Relaxed crystal structures

RbTlSe (P3m1), relaxed in r2SCAN+rVV10:
{"group": "P3m1", "cell": {"a": 4.494, "c": 6.2}, "sites": [["Rb", "1a", 0, 0, 0], ["Tl", "1b", "1/3", "2/3", 0.4363], ["Se", "1c", "2/3", "1/3", 0.6678]]}

RbAuSeS (Pmc21), relaxed in r2SCAN+rVV10:
{"group": "Pmc2_1", "cell": {"a": 3.615, "b": 7.796, "c": 7.755}, "sites": [["Rb", "2a", 0, 0.7711, 0.006], ["Au", "2a", 0, 0.2535, -0.0006], ["Se", "2b", 0.5, 0.4057, 0.1538], ["S", "2b", 0.5, 0.1111, 0.8589]]}

RbPtAuSe2 (Cmcm), relaxed in r2SCAN+rVV10:
{"group": "Cmcm", "cell": {"a": 3.724, "b": 15.616, "c": 9.118}, "sites": [["Au", "4a", 0, 0, 0], ["Pt", "4c", 0, 0.6448, 0.25], ["Rb", "4c", 0, 0.3541, 0.25], ["Se", "8f", 0, 0.1489, 0.0736]]}

RbNaPtSe2 (Cmc21), relaxed in r2SCAN+rVV10:
{"group": "Cmc2_1", "cell": {"a": 3.766, "b": 11.676, "c": 11.826}, "sites": [["Pt", "4a", 0, 0.8625, 0], ["Se", "4a", 0, 0.4476, 0.1082], ["Se", "4a", 0, 0.2746, 0.8932], ["Rb", "4a", 0, 0.1705, 0.166], ["Na", "4a", 0, 0.4407, 0.3828]]}

Rb2PtSe2 (Cmc21), relaxed in r2SCAN+rVV10:
{"group": "Cmc2_1", "cell": {"a": 3.777, "b": 12.424, "c": 12.652}, "sites": [["Pt", "4a", 0, 0.8709, 0], ["Se", "4a", 0, 0.4453, 0.1058], ["Se", "4a", 0, 0.2969, 0.8946], ["Rb", "4a", 0, 0.1749, 0.1571], ["Rb", "4a", 0, 0.4275, 0.3711]]}

RbAuSeS (Cmmm), relaxed in r2SCAN+rVV10:
{"group": "Cmmm", "cell": {"a": 10.793, "b": 11.237, "c": 3.613}, "sites": [["Rb", "4e", 0.25, 0.25, 0], ["Au", "2a", 0, 0, 0], ["Au", "2b", 0.5, 0, 0], ["Se", "4h", 0.1565, 0, 0.5], ["S", "4j", 0, 0.3618, 0.5]]}

RbAuSe2 (P2/m), relaxed in r2SCAN+rVV10:
{"group": "P2/m", "cell": {"a": 4.781, "b": 3.72, "c": 6.896, "beta": 96.81}, "sites": [["Au", "1a", 0, 0, 0], ["Rb", "1g", 0.5, 0, 0.5], ["Se", "2n", 0.9507, 0.5, 0.232]]}

RbAuSe2 (P2/m), relaxed in r2SCAN+rVV10:
{"group": "P2/m", "cell": {"a": 12.255, "b": 3.712, "c": 7.899, "beta": 101.52}, "sites": [["Rb", "1a", 0, 0, 0], ["Rb", "2m", 0.3289, 0, 0.6056], ["Au", "1c", 0, 0, 0.5], ["Au", "2m", 0.3263, 0, 0.0944], ["Se", "2n", 0.0984, 0.5, 0.3828], ["Se", "2n", 0.228, 0.5, 0.9163], ["Se", "2n", 0.4228, 0.5, 0.2725]]}
